Relaxed crystal structures

ZnNi(CN)4 (P42/mcm), relaxed in r2SCAN:
{"group": "P4_2/mcm", "cell": {"a": 5.231, "c": 12.982}, "sites": [["Zn", "2b", 0, 0, 0.25], ["Ni", "2c", 0.5, 0.5, 0], ["C", "8o", 0.3243, 0.3243, 0.099], ["N", "8o", 0.2109, 0.2109, 0.1604]]}

ZnPt(CN)4 (P-42m), relaxed in r2SCAN:
{"group": "P-42m", "cell": {"a": 6.659, "c": 3.627}, "sites": [["Zn", "1a", 0, 0, 0], ["Pt", "1b", 0.5, 0.5, 0.5], ["C", "4n", 0.2938, 0.2938, 0.4035], ["N", "4n", 0.1816, 0.1816, 0.2731]]}

ZnAu(CN)3 (Aem2), relaxed in r2SCAN:
{"group": "Aem2", "cell": {"a": 5.033, "b": 14.743, "c": 8.073}, "sites": [["Au", "4a", 0, 0, 0], ["Zn", "4c", 0.692, 0.25, 0.0119], ["C", "8d", 0.2887, 0.0902, 0.0006], ["N", "8d", 0.4544, 0.1446, 0.0014], ["C", "4c", 0.9352, 0.25, 0.2042], ["N", "4c", 0.0873, 0.25, 0.3111]]}

ZnNi(CN)4 (Cccm), no spin, relaxed in r2SCAN:
{"group": "Cccm", "cell": {"a": 3.879, "b": 13.397, "c": 13.399}, "sites": [["Zn", "4a", 0, 0, 0.25], ["Ni", "4e", 0.25, 0.25, 0], ["C", "16m", 0.2416, 0.1535, 0.0965], ["N", "16m", 0.2242, 0.0925, 0.1575]]}

ZnNi(CN)4 (Cccm), relaxed in r2SCAN:
{"group": "Cccm", "cell": {"a": 3.884, "b": 13.392, "c": 13.394}, "sites": [["Zn", "4a", 0, 0, 0.25], ["Ni", "4e", 0.25, 0.25, 0], ["C", "16m", 0.2421, 0.1534, 0.0966], ["N", "16m", 0.2249, 0.0924, 0.1576]]}

ZnNi(CN)4 (I-4m2), relaxed in r2SCAN:
{"group": "I-4m2", "cell": {"a": 9.472, "c": 3.892}, "sites": [["Zn", "2a", 0, 0, 0], ["Ni", "2c", 0, 0.5, 0.25], ["N", "8i", 0, 0.1849, 0.2239], ["C", "8i", 0, 0.3069, 0.2411]]}

ZnPt(CN)4 (I-4m2), relaxed in r2SCAN:
{"group": "I-4m2", "cell": {"a": 9.77, "c": 3.804}, "sites": [["Zn", "2a", 0, 0, 0], ["Pt", "2c", 0, 0.5, 0.25], ["N", "8i", 0, 0.1799, 0.2267], ["C", "8i", 0, 0.2982, 0.2417]]}

ZnPt(CN)4 (Immm), no spin, relaxed in r2SCAN:
{"group": "Immm", "cell": {"a": 3.374, "b": 9.314, "c": 10.176}, "sites": [["Zn", "2a", 0, 0, 0], ["Pt", "2c", 0.5, 0.5, 0], ["C", "4h", 0, 0.2117, 0.5], ["C", "4i", 0, 0, 0.3057], ["N", "4h", 0, 0.3366, 0.5], ["N", "4i", 0, 0, 0.1923]]}

ZnNi(CN)4 (Cmcm), no spin, relaxed in r2SCAN:
{"group": "Cmcm", "cell": {"a": 3.641, "b": 18.333, "c": 9.973}, "sites": [["Zn", "4c", 0, 0.1299, 0.25], ["Ni", "4c", 0, 0.8586, 0.25], ["N", "4c", 0, 0.0217, 0.25], ["C", "4c", 0, 0.9586, 0.25], ["C", "4c", 0, 0.7594, 0.25], ["N", "4c", 0, 0.6957, 0.25], ["N", "8f", 0, 0.1399, 0.4502], ["C", "8f", 0, 0.1407, 0.5662]]}

ZnPd(CN)4 (I-4m2), relaxed in r2SCAN:
{"group": "I-4m2", "cell": {"a": 9.774, "c": 3.852}, "sites": [["Zn", "2a", 0, 0, 0], ["Pd", "2c", 0, 0.5, 0.25], ["N", "8i", 0, 0.1795, 0.2249], ["C", "8i", 0, 0.2977, 0.2422]]}

ZnNi(CN)4 (P4/nmm), relaxed in r2SCAN:
{"group": "P4/nmm", "origin": 1, "cell": {"a": 9.405, "c": 3.871}, "sites": [["Zn", "2a", 0, 0, 0], ["Ni", "2c", 0, 0.5, 0.3059], ["N", "8i", 0, 0.1841, 0.2357], ["C", "8i", 0, 0.3058, 0.2797]]}

ZnNi(CN)4 (P42/mmc), relaxed in r2SCAN:
{"group": "P4_2/mmc", "cell": {"a": 7.421, "c": 12.939}, "sites": [["Zn", "2e", 0, 0, 0.25], ["Ni", "2c", 0, 0.5, 0], ["C", "8o", 0, 0.3245, 0.0992], ["N", "8o", 0, 0.2112, 0.1606]]}
